Relaxed structures from a DFT study of gaseous Al(NCO); name: (isocyanato)aluminium

They can include metastable forms and fragments. An ion may have rearranged or come apart. Learned potentials proposed many of the starting structures.

The neutral form of Al(NCO) (1 Al, 1 C, 1 N and 1 O atoms, singlet), relaxed in ωB97X-D3(BJ):
4
pbc="F F F"
Al 0.489 -0.306 2.173
O -0.421 0.262 -1.864
C -0.166 0.103 -0.735
N 0.097 -0.059 0.426

The cation of Al(NCO) (1 Al, 1 C, 1 N and 1 O atoms, charge +1, doublet), relaxed in ωB97X-D3(BJ):
4
pbc="F F F"
Al 0.483 -0.308 2.082
O -0.423 0.271 -1.821
C -0.167 0.106 -0.719
N 0.107 -0.069 0.458

The anion of Al(NCO) (1 Al, 1 C, 1 N and 1 O atoms, charge -1, doublet), relaxed in ωB97X-D3(BJ):
4
pbc="F F F"
Al 0.514 -0.166 2.256
O -0.437 0.138 -1.91
C -0.171 0.055 -0.75
N 0.093 -0.027 0.404
